Relaxed surfaces of K2CdSnO4 (P2/c)

Miller indices refer to the conventional cell with roughly a = 6.3 Å, b = 6.6 Å, c = 5.7 Å, beta = 107.5°. A slab's termination, or an adsorbate's site, needn't be the most stable one. Unless it was free, the lattice is the bulk crystal's, which may come from another functional.

A (10-1) slab (6 Cd, 12 K, 24 O and 6 Sn atoms), relaxed in r2SCAN+rVV10:
48
Lattice="6.6839 0 0 0 7.1374 0 0 0 28.2249" pbc="T T F"
K 4.164 5.846 7.579
O 2.685 3.577 7.787
K 0.795 5.975 7.817
O 5.666 3.725 7.992
O 5.69 0.903 8.052
Cd 0.817 2.378 8.139
Sn 4.202 2.308 8.239
O 2.689 0.777 8.371
O 4.086 2.205 10.295
O 1.036 2.17 10.418
K 2.53 4.343 10.445
Sn 2.516 0.716 10.48
Cd 5.91 0.724 10.482
K 5.916 4.409 10.466
O 1.014 6.432 10.492
O 4.064 6.42 10.77
O 2.623 0.705 12.604
O 5.67 0.69 12.819
K 0.768 2.838 12.893
K 4.173 2.824 12.914
Cd 0.793 6.392 12.898
Sn 4.178 6.394 12.904
O 5.667 4.959 12.994
O 2.636 4.93 13.191
O 4.048 6.384 15.034
O 1.017 6.355 15.231
K 5.916 1.339 15.332
K 2.511 1.353 15.31
Sn 2.506 4.92 15.321
Cd 5.891 4.922 15.327
O 1.014 3.487 15.405
O 4.061 3.472 15.621
O 2.62 4.894 17.455
Cd 0.773 3.453 17.743
Sn 4.168 3.461 17.745
O 5.67 4.883 17.733
O 5.648 2.007 17.807
K 0.768 6.905 17.759
K 4.154 6.972 17.78
O 2.598 1.972 17.93
O 3.995 3.4 19.853
Sn 2.482 1.868 19.986
Cd 5.867 1.798 20.086
O 1.018 0.452 20.233
O 0.994 3.273 20.173
O 3.999 0.6 20.438
K 5.889 5.339 20.408
K 2.519 5.468 20.645

A (121) slab (10 Cd, 20 K, 40 O and 10 Sn atoms), relaxed in r2SCAN+rVV10:
80
Lattice="9.7429 0 0 -0.891 9.7377 0 0 0 26.007" pbc="T T F"
K 1.56 2.012 7.7
K 3.882 4.333 7.822
K 6.101 6.848 7.815
K 8.156 9.369 7.834
O 8.717 2.228 7.932
O 1.246 4.987 7.886
O 3.23 7.235 8.043
O 5.363 9.386 8.019
O 4.156 1.612 8.149
O 1.254 9.01 8.108
Cd 6.538 1.969 8.217
Cd 8.749 4.386 8.178
Sn 1.186 6.933 8.331
Sn 3.378 9.315 8.331
O 8.832 6.801 8.404
O 6.397 4.331 8.474
O 1.024 6.899 10.377
O 3.318 9.342 10.352
Cd 4.201 1.925 10.539
K 9.095 1.861 10.536
O 6.484 2.282 10.515
K 1.602 4.297 10.47
Sn 6.432 4.352 10.532
O 8.552 4.675 10.494
K 3.873 6.769 10.544
O 6.528 6.507 10.566
Sn 8.609 6.803 10.554
O 8.553 8.865 10.58
K 5.989 9.244 10.638
Cd 1.044 9.301 10.642
O 4.318 4.24 10.819
O 1.928 1.808 10.951
O 8.69 6.816 12.624
O 6.317 4.359 12.685
O 4.104 2.091 12.947
O 1.162 9.479 12.948
Sn 1.997 1.812 13.031
K 6.851 1.802 13.022
Sn 4.211 4.227 12.976
K 9.1 4.236 12.985
K 1.567 6.7 13.01
Cd 6.428 6.685 13.026
K 3.75 9.076 12.997
Cd 8.632 9.091 12.981
O 2.104 3.947 13.06
O 4.155 6.297 13.059
O -0.109 1.68 13.322
O 6.37 8.96 13.383
O 4.28 4.23 15.056
O 1.89 1.798 15.188
Cd 4.273 6.475 15.365
K 9.07 6.532 15.369
O 6.506 6.911 15.427
O 8.531 9.269 15.441
O 7.398 1.364 15.513
K 4.606 1.741 15.537
Sn 9.519 1.686 15.475
O -0.276 3.756 15.492
Cd 2.007 4.113 15.468
K 6.856 4.177 15.471
K 1.444 9.007 15.463
Sn 6.451 8.973 15.453
O 4.293 8.877 15.63
O 1.999 6.434 15.655
O 9.554 1.708 17.533
O 6.227 8.975 17.603
Sn 1.938 6.461 17.676
Sn 4.131 8.843 17.676
Cd 7.202 1.652 17.829
Cd -0.33 4.069 17.79
O 2.052 4.427 17.858
O 4.063 6.766 17.899
O -0.046 6.39 17.988
O 2.087 8.541 17.964
O 4.962 1.051 18.121
O 7.233 3.811 18.075
K 2.326 1.706 18.185
K 6.904 6.407 18.173
K -0.784 8.928 18.192
K 4.648 4.026 18.307

A (011) slab (6 Cd, 12 K, 24 O and 6 Sn atoms), relaxed in r2SCAN+rVV10:
48
Lattice="6.388 0 0 1.7213 8.5929 0 0 0 27.3497" pbc="T T F"
K 2.69 6.339 7.564
O 7.395 8.429 7.915
Cd 4.922 1.907 8.09
O 4.208 3.966 8.137
K 1.834 3.147 8.571
O 3.257 0.757 9.038
O 6.719 5.634 8.965
Sn 6.022 7.581 9.14
O 4.312 6.557 9.779
O 6.016 2.694 9.93
Sn 5.113 4.566 9.877
K 1.003 0.301 10.002
K 1.949 5.843 10.973
O 6.804 8.031 10.953
Cd 4.196 1.585 11.087
O 3.518 3.782 11.126
O 5.822 4.985 11.901
K 1.053 2.9 12.058
Cd 5.072 7.211 12.178
O 2.496 0.749 12.426
Sn 4.25 4.195 13.096
O 3.364 6.072 13.134
O 4.978 2.184 13.216
K 1.899 8.462 13.171
O 2.634 3.231 14.133
K 7.435 5.546 14.179
O 5.97 7.936 14.216
Sn 3.362 1.22 14.253
O 5.116 4.666 14.924
Cd 4.261 6.797 15.172
K 6.559 2.516 15.292
O 1.79 0.43 15.448
O 4.094 1.633 16.224
Cd 3.416 3.83 16.263
O 2.529 5.976 16.397
K 7.385 8.165 16.377
K 6.609 5.114 17.348
O 1.597 2.721 17.42
Sn 2.499 0.849 17.472
O 5.021 7.451 17.57
Sn 3.312 6.427 18.209
O 4.355 4.658 18.311
O 2.615 8.374 18.384
K 5.778 2.268 18.778
O 3.404 1.449 19.213
Cd 2.69 3.508 19.259
O 1.939 5.579 19.435
K 6.643 7.669 19.786

A (010) slab (4 Cd, 8 K, 16 O and 4 Sn atoms), relaxed in r2SCAN+rVV10:
32
Lattice="5.668 0 0 -1.9399 6.0863 0 0 0 27.3759" pbc="T T F"
K 3.281 3.043 7.586
Cd 1.417 0 7.979
O 5.24 1.085 8.001
O 1.322 5.001 8.001
K 0.447 3.043 9.421
Sn 4.251 0 9.455
O 2.474 1.162 9.652
O 4.088 4.924 9.652
O 5.286 1.088 11.027
O 1.276 4.998 11.027
Sn 1.417 0 11.203
K 3.281 3.043 11.207
O 2.246 1.177 12.684
O -1.352 4.91 12.684
Cd 4.251 0 12.873
K 0.447 3.043 12.879
Cd 1.417 0 14.503
K 3.281 3.043 14.497
O 5.08 1.177 14.692
O 1.482 4.91 14.692
Sn 4.251 0 16.172
K 0.447 3.043 16.169
O 2.452 1.088 16.349
O -1.558 4.998 16.349
O -0.36 1.162 17.724
O 1.254 4.924 17.724
Sn 1.417 0 17.921
K 3.281 3.043 17.955
Cd 4.251 0 19.397
O 2.406 1.085 19.374
O -1.512 5.001 19.374
K 0.447 3.043 19.79

A (10-1) slab (10 Cd, 20 K, 40 O and 10 Sn atoms), relaxed in r2SCAN+rVV10 with the first 32 atoms held:
80
Lattice="6.6839 0 0 0 7.1374 0 0 0 37.8915" pbc="T T F"
O 4.047 6.387 15.03
O 1.021 6.356 15.232
K 2.51 1.348 15.321
K 5.908 1.348 15.321
Sn 2.509 4.917 15.321
Cd 5.891 4.917 15.321
O 1.021 3.478 15.41
O 4.047 3.447 15.612
O 2.637 4.907 17.447
O 5.663 4.876 17.648
Cd 0.793 3.437 17.737
Sn 4.174 3.437 17.737
K 0.776 7.005 17.737
K 4.174 7.005 17.737
O 5.663 1.998 17.827
O 2.637 1.966 18.028
O 4.047 3.427 19.863
O 1.021 3.395 20.065
O 1.021 0.517 20.243
Sn 2.509 1.956 20.154
Cd 5.891 1.956 20.154
K 2.51 5.525 20.154
K 5.908 5.525 20.154
O 4.047 0.486 20.445
O 2.637 1.946 22.28
O 5.663 1.915 22.482
Cd 0.793 0.476 22.571
Sn 4.174 0.476 22.571
K 0.776 4.045 22.571
K 4.174 4.045 22.571
O 5.663 6.175 22.66
O 2.637 6.143 22.862
K 4.158 5.848 7.574
O 2.683 3.576 7.786
K 0.788 5.976 7.817
O 5.664 3.724 7.993
O 5.685 0.903 8.05
Cd 0.814 2.38 8.14
Sn 4.199 2.308 8.238
O 2.685 0.777 8.372
O 4.085 2.205 10.294
O 1.036 2.17 10.419
K 2.529 4.342 10.446
Sn 2.515 0.716 10.481
Cd 5.91 0.724 10.483
K 5.917 4.409 10.467
O 1.014 6.432 10.494
O 4.063 6.42 10.77
O 2.624 0.706 12.606
O 5.671 0.689 12.818
K 0.772 2.839 12.893
K 4.172 2.824 12.91
Cd 0.794 6.393 12.901
Sn 4.178 6.395 12.904
O 5.667 4.959 12.995
O 2.636 4.929 13.19
O 4.047 0.464 24.702
O 1.017 0.434 24.897
K 2.512 2.569 24.982
K 5.912 2.554 24.998
Sn 2.506 6.136 24.987
Cd 5.89 6.137 24.991
O 1.013 4.704 25.073
O 4.06 4.687 25.285
O 2.621 6.111 27.121
K 0.767 0.984 27.424
K 4.154 1.051 27.445
Cd 0.774 4.669 27.409
Sn 4.169 4.677 27.411
O 5.67 6.099 27.398
O 5.648 3.223 27.472
O 2.598 3.188 27.597
O 3.999 4.616 29.52
Sn 2.484 3.085 29.653
Cd 5.87 3.013 29.751
O 0.999 4.49 29.841
O 1.02 1.669 29.899
O 4.001 1.817 30.105
K 5.896 6.554 30.074
K 2.526 6.682 30.318
